Relaxed surfaces of MnCo4Sn6 (Cm)

Miller indices refer to the conventional cell with roughly a = 9.4 Å, b = 9.3 Å, c = 6.6 Å, beta = 134.9°. A slab's termination, or an adsorbate's site, needn't be the most stable one. Unless it was free, the lattice is the bulk crystal's, which may come from another functional.

A (10-1) slab (16 Co, 4 Mn and 24 Sn atoms, net moment 0.5 μB), relaxed in RPBE with the first 22 atoms held:
44
Lattice="6.7062 0 0 0 9.3953 0 0 0 27.092" pbc="T T F"
Sn 2.407 4.698 6.239
Co 0.266 3.34 6.727
Co 0.266 6.056 6.727
Mn 6.181 0 6.852
Co 4.846 4.698 7.01
Sn 4.713 2.292 7.407
Sn 4.713 7.104 7.407
Sn 1.733 1.586 7.821
Sn 1.733 7.809 7.821
Co 3.832 0 7.978
Sn 0.16 4.698 8.777
Mn 3.498 4.698 9.143
Sn 5.741 0 9.777
Co 3.656 1.618 9.905
Co 3.656 7.777 9.905
Co 1.529 0 10.137
Sn 1.524 2.388 11.082
Sn 1.524 7.007 11.082
Co 0.452 4.698 11.166
Sn 5.056 3.14 11.325
Sn 5.056 6.255 11.325
Sn 3.562 0 12.009
Mn 0.187 0 12.539
Co 0.304 3.048 13.242
Sn 2.407 4.698 13.179
Co 0.304 6.347 13.242
Co 4.917 4.698 13.403
Sn 4.854 2.294 14.437
Sn 4.854 7.102 14.437
Co 3.757 0 14.522
Sn 1.662 1.576 14.767
Sn 1.662 7.819 14.767
Sn 0.123 4.698 15.283
Mn 2.867 4.698 16.396
Co 3.674 1.503 16.625
Co 3.674 7.892 16.625
Sn 5.776 0 16.7
Co 1.546 0 16.864
Co 0.462 4.698 17.742
Sn 5.061 3.221 17.769
Sn 5.061 6.174 17.769
Sn 1.551 2.417 17.905
Sn 1.551 6.979 17.905
Sn 3.401 0 18.933

A (10-1) slab with H added as an adsorbate (16 Co, 1 H, 4 Mn and 24 Sn atoms, net moment 0.3 μB), relaxed in RPBE with the first 22 atoms held:
45
Lattice="6.7062 0 0 0 9.3953 0 0 0 27.092" pbc="T T F"
Sn 3.453 0 5.689
Sn 1.645 2.438 6.769
Sn 5.14 3.214 6.82
Sn 5.14 6.181 6.82
Sn 1.645 6.957 6.769
Co 0.532 4.698 6.862
Co 1.639 0 7.802
Sn 5.866 0 7.92
Co 3.76 1.496 7.981
Co 3.76 7.899 7.981
Mn 3.053 4.698 8.374
Sn 0.185 4.698 9.298
Sn 1.72 1.557 9.921
Sn 1.72 7.838 9.921
Co 3.823 0 10.08
Sn 4.895 2.31 10.164
Sn 4.895 7.085 10.164
Co 4.9 4.698 11.108
Co 0.32 3.08 11.34
Co 0.32 6.316 11.34
Sn 2.406 4.698 11.469
Mn 0.064 0 12.009
Sn 3.512 9.382 12.565
Sn 5.039 6.321 13.228
Sn 4.99 3.12 13.27
Co 0.368 4.69 13.307
Sn 1.489 2.38 13.569
Sn 1.504 7 13.571
Co 1.527 9.38 14.539
Co 3.645 1.507 14.643
Co 3.638 7.816 14.709
Sn 5.763 9.321 14.875
Mn 3.555 5.427 15.612
Sn 0.175 4.775 15.743
Co 3.91 0.061 16.71
Sn 1.788 1.6 16.76
Sn 4.679 2.527 16.861
Sn 1.824 7.842 16.873
Co 4.915 4.85 17.62
Sn 4.919 7.322 17.584
Mn 6.167 0.436 17.836
Co 0.275 3.336 17.798
Co 0.414 5.977 17.889
Sn 2.513 4.637 18.352
H 6.269 4.666 18.66

A (10-1) slab with S added as an adsorbate (16 Co, 4 Mn, 1 S and 24 Sn atoms, net moment 1.1 μB), relaxed in RPBE with the first 22 atoms held:
45
Lattice="6.7062 0 0 0 9.3953 0 0 0 27.092" pbc="T T F"
Sn 3.453 0 5.689
Sn 1.645 2.438 6.769
Sn 5.14 3.214 6.82
Sn 5.14 6.181 6.82
Sn 1.645 6.957 6.769
Co 0.532 4.698 6.862
Co 1.639 0 7.802
Sn 5.866 0 7.92
Co 3.76 1.496 7.981
Co 3.76 7.899 7.981
Mn 3.053 4.698 8.374
Sn 0.185 4.698 9.298
Sn 1.72 1.557 9.921
Sn 1.72 7.838 9.921
Co 3.823 0 10.08
Sn 4.895 2.31 10.164
Sn 4.895 7.085 10.164
Co 4.9 4.698 11.108
Co 0.32 3.08 11.34
Co 0.32 6.316 11.34
Sn 2.406 4.698 11.469
Mn 0.064 0 12.009
Sn 3.529 0 12.585
Sn 5.048 3.131 13.25
Sn 5.048 6.264 13.25
Co 0.441 4.698 13.372
Sn 1.498 2.374 13.557
Sn 1.498 7.021 13.557
Co 1.571 0 14.57
Co 3.646 1.644 14.671
Co 3.646 7.751 14.671
Sn 5.752 0 14.777
Mn 3.432 4.698 15.393
Sn 0.211 4.698 15.84
Co 3.83 0 16.595
Sn 1.747 1.567 16.804
Sn 1.747 7.828 16.804
Sn 4.737 2.344 16.983
Sn 4.737 7.051 16.983
Co 4.852 4.698 17.726
Mn 6.103 0 17.768
Co 0.279 3.27 17.932
Co 0.279 6.126 17.932
Sn 2.446 4.698 18.391
S 6.266 4.698 19.414

A (10-1) slab (16 Co, 4 Mn and 24 Sn atoms, net moment 0.7 μB), relaxed in RPBE with the first 22 atoms held:
44
Lattice="6.7062 0 0 0 9.3953 0 0 0 27.092" pbc="T T F"
Sn 3.453 0 5.689
Sn 1.645 2.438 6.769
Sn 5.14 3.214 6.82
Sn 5.14 6.181 6.82
Sn 1.645 6.957 6.769
Co 0.532 4.698 6.862
Co 1.639 0 7.802
Sn 5.866 0 7.92
Co 3.76 1.496 7.981
Co 3.76 7.899 7.981
Mn 3.053 4.698 8.374
Sn 0.185 4.698 9.298
Sn 1.72 1.557 9.921
Sn 1.72 7.838 9.921
Co 3.823 0 10.08
Sn 4.895 2.31 10.164
Sn 4.895 7.085 10.164
Co 4.9 4.698 11.108
Co 0.32 3.08 11.34
Co 0.32 6.316 11.34
Sn 2.406 4.698 11.469
Mn 0.064 0 12.009
Sn 3.507 0 12.605
Sn 5.025 3.11 13.241
Sn 5.025 6.285 13.241
Co 0.39 4.698 13.312
Sn 1.49 2.387 13.57
Sn 1.49 7.008 13.57
Co 1.551 0 14.582
Co 3.63 1.656 14.697
Co 3.63 7.74 14.697
Sn 5.729 0 14.801
Mn 3.523 4.698 15.432
Sn 0.131 4.698 15.749
Co 3.797 0 16.588
Sn 1.722 1.594 16.82
Sn 1.722 7.801 16.82
Sn 4.705 2.286 17.176
Sn 4.705 7.109 17.176
Co 4.832 4.698 17.552
Mn 6.161 0 17.725
Co 0.244 3.368 17.83
Co 0.244 6.027 17.83
Sn 2.396 4.698 18.324

A (10-1) slab with S added as an adsorbate (16 Co, 4 Mn, 1 S and 24 Sn atoms, net moment 0.7 μB), relaxed in RPBE with the first 22 atoms held:
45
Lattice="6.7062 0 0 0 9.3953 0 0 0 27.092" pbc="T T F"
Sn 3.453 0 5.689
Sn 1.645 2.438 6.769
Sn 5.14 3.214 6.82
Sn 5.14 6.181 6.82
Sn 1.645 6.957 6.769
Co 0.532 4.698 6.862
Co 1.639 0 7.802
Sn 5.866 0 7.92
Co 3.76 1.496 7.981
Co 3.76 7.899 7.981
Mn 3.053 4.698 8.374
Sn 0.185 4.698 9.298
Sn 1.72 1.557 9.921
Sn 1.72 7.838 9.921
Co 3.823 0 10.08
Sn 4.895 2.31 10.164
Sn 4.895 7.085 10.164
Co 4.9 4.698 11.108
Co 0.32 3.08 11.34
Co 0.32 6.316 11.34
Sn 2.406 4.698 11.469
Mn 0.064 0 12.009
Sn 3.529 9.358 12.552
Sn 5.012 3.119 13.243
Sn 5.056 6.301 13.253
Co 0.397 4.69 13.353
Sn 1.491 2.37 13.556
Sn 1.499 7.013 13.576
Co 3.649 1.505 14.577
Co 1.55 9.382 14.553
Co 3.655 7.8 14.724
Sn 5.775 9.35 14.874
Mn 3.41 5.405 15.591
Sn 0.197 4.742 15.822
Co 3.834 0.127 16.666
Sn 4.585 2.632 16.673
Sn 1.703 1.577 16.778
Sn 1.778 7.861 16.858
Sn 4.894 7.347 17.355
Co 4.828 4.863 17.716
Co 0.157 3.217 17.881
Co 0.366 6.048 17.944
Mn 5.961 0.615 17.978
Sn 2.44 4.644 18.435
S 6.227 4.639 19.395

A (10-1) slab (16 Co, 4 Mn and 24 Sn atoms, net moment 0.1 μB), relaxed in RPBE with the first 22 atoms held:
44
Lattice="6.7062 0 0 0 9.3953 0 0 0 27.092" pbc="T T F"
Sn 3.453 0 5.689
Sn 1.645 2.438 6.769
Sn 5.14 3.214 6.82
Sn 5.14 6.181 6.82
Sn 1.645 6.957 6.769
Co 0.532 4.698 6.862
Co 1.639 0 7.802
Sn 5.866 0 7.92
Co 3.76 1.496 7.981
Co 3.76 7.899 7.981
Mn 3.053 4.698 8.374
Sn 0.185 4.698 9.298
Sn 1.72 1.557 9.921
Sn 1.72 7.838 9.921
Co 3.823 0 10.08
Sn 4.895 2.31 10.164
Sn 4.895 7.085 10.164
Co 4.9 4.698 11.108
Co 0.32 3.08 11.34
Co 0.32 6.316 11.34
Sn 2.406 4.698 11.469
Mn 0.064 0 12.009
Sn 3.513 9.381 12.56
Sn 5.029 6.314 13.24
Sn 4.995 3.106 13.268
Co 0.357 4.69 13.306
Sn 1.494 2.384 13.566
Sn 1.501 7 13.574
Co 1.53 9.384 14.514
Co 3.651 1.496 14.637
Co 3.639 7.83 14.703
Sn 5.776 9.314 14.88
Sn 0.159 4.77 15.744
Mn 3.505 5.488 15.695
Co 3.932 0.063 16.706
Sn 1.792 1.604 16.737
Sn 4.653 2.54 16.87
Sn 1.835 7.857 16.877
Co 4.937 4.865 17.616
Sn 4.931 7.35 17.667
Mn 6.186 0.475 17.829
Co 0.258 3.321 17.78
Co 0.411 5.982 17.874
Sn 2.485 4.618 18.4
